Relaxed structures: Pnnm Pd2B(101) on P4/mmm TiAl(101)

1 cell of Pd2B(101) on 2 of TiAl(101), with [010] along [10-1]; the film is strained by −0.7% and −3.8% in the plane and +3.1% along its normal. The learned potential PET-MAD placed the film on the substrate, for up to three pairs of terminations. DFT then relaxed up to 6 Å on each side of the interface, with the rest of the substrate held and the rest of the film rigid, and the same atoms of each slab alone.

The interface (10 Al, 10 B, 20 Pd and 10 Ti atoms), relaxed in r2SCAN+rVV10:
50
Lattice="0 4.9365 0 -5.6124 0 0 0 0 35.84" pbc="T T F"
Al -4.211 1.052 6.532
Al -1.405 1.052 6.532
Ti -2.808 3.506 6.654
Ti -0.002 3.506 6.654
Ti -2.807 0.156 8.934
Ti -0.001 0.156 8.934
Al -4.208 2.625 8.91
Al -1.402 2.625 8.91
Ti -2.806 1.746 11.223
Ti 0 1.746 11.223
Al -4.209 4.214 11.223
Al -1.403 4.214 11.223
Al -1.388 0.847 13.546
Ti -5.611 3.334 13.514
Ti -2.803 3.323 13.508
Al -4.192 0.855 13.56
Al -1.431 2.392 15.725
Al -4.223 2.487 15.725
Ti -5.514 4.914 15.929
Ti -2.719 4.883 15.929
B -1.267 0.887 17.556
B -4.065 3.982 17.593
Pd -3.127 2.008 17.82
Pd -0.32 2.864 17.817
Pd -5.212 0.368 18.835
Pd -2.392 4.505 18.837
Pd -1.547 1.944 20.192
Pd -4.355 2.941 20.19
B -5.33 1.227 20.822
B -2.526 3.655 20.824
Pd -3.52 0.457 21.53
Pd -0.716 4.43 21.534
Pd -5.486 1.946 22.818
Pd -2.693 2.94 22.815
B -3.656 1.204 23.514
B -0.849 3.675 23.514
Pd -1.826 0.467 24.209
Pd -4.619 4.409 24.214
Pd -3.795 1.942 25.5
Pd -0.988 2.934 25.496
B -1.978 1.192 26.2
B -4.782 3.683 26.201
Pd -0.138 0.489 26.866
Pd -2.942 4.385 26.871
Pd -2.111 1.968 28.19
Pd -4.918 2.906 28.19
B -0.346 1.209 28.94
B -3.154 3.658 28.945
Pd -4.078 0.507 29.367
Pd -1.274 4.365 29.365

The strained slab of Pnnm Pd2B(101) alone (10 B and 20 Pd atoms), relaxed in r2SCAN+rVV10:
30
Lattice="0 4.9365 0 -5.6124 0 0 0 0 25.6" pbc="T T F"
Pd -3.245 1.902 6.93
Pd -0.438 2.969 6.929
B -1.359 1.197 7.366
B -4.165 3.675 7.365
Pd -5.194 0.442 8.117
Pd -2.388 4.429 8.116
Pd -1.566 1.915 9.431
Pd -4.373 2.958 9.431
B -5.34 1.208 10.118
B -2.534 3.664 10.117
Pd -3.526 0.461 10.811
Pd -0.721 4.412 10.815
Pd -5.502 1.941 12.105
Pd -2.71 2.934 12.102
B -3.672 1.199 12.801
B -0.865 3.67 12.801
Pd -1.843 0.461 13.495
Pd -4.636 4.404 13.501
Pd -3.811 1.937 14.787
Pd -1.004 2.929 14.783
B -1.994 1.187 15.487
B -4.798 3.678 15.488
Pd -0.154 0.484 16.153
Pd -2.958 4.38 16.158
Pd -2.127 1.962 17.477
Pd -4.934 2.901 17.477
B -0.362 1.204 18.227
B -3.171 3.653 18.232
Pd -4.094 0.501 18.654
Pd -1.29 4.36 18.651
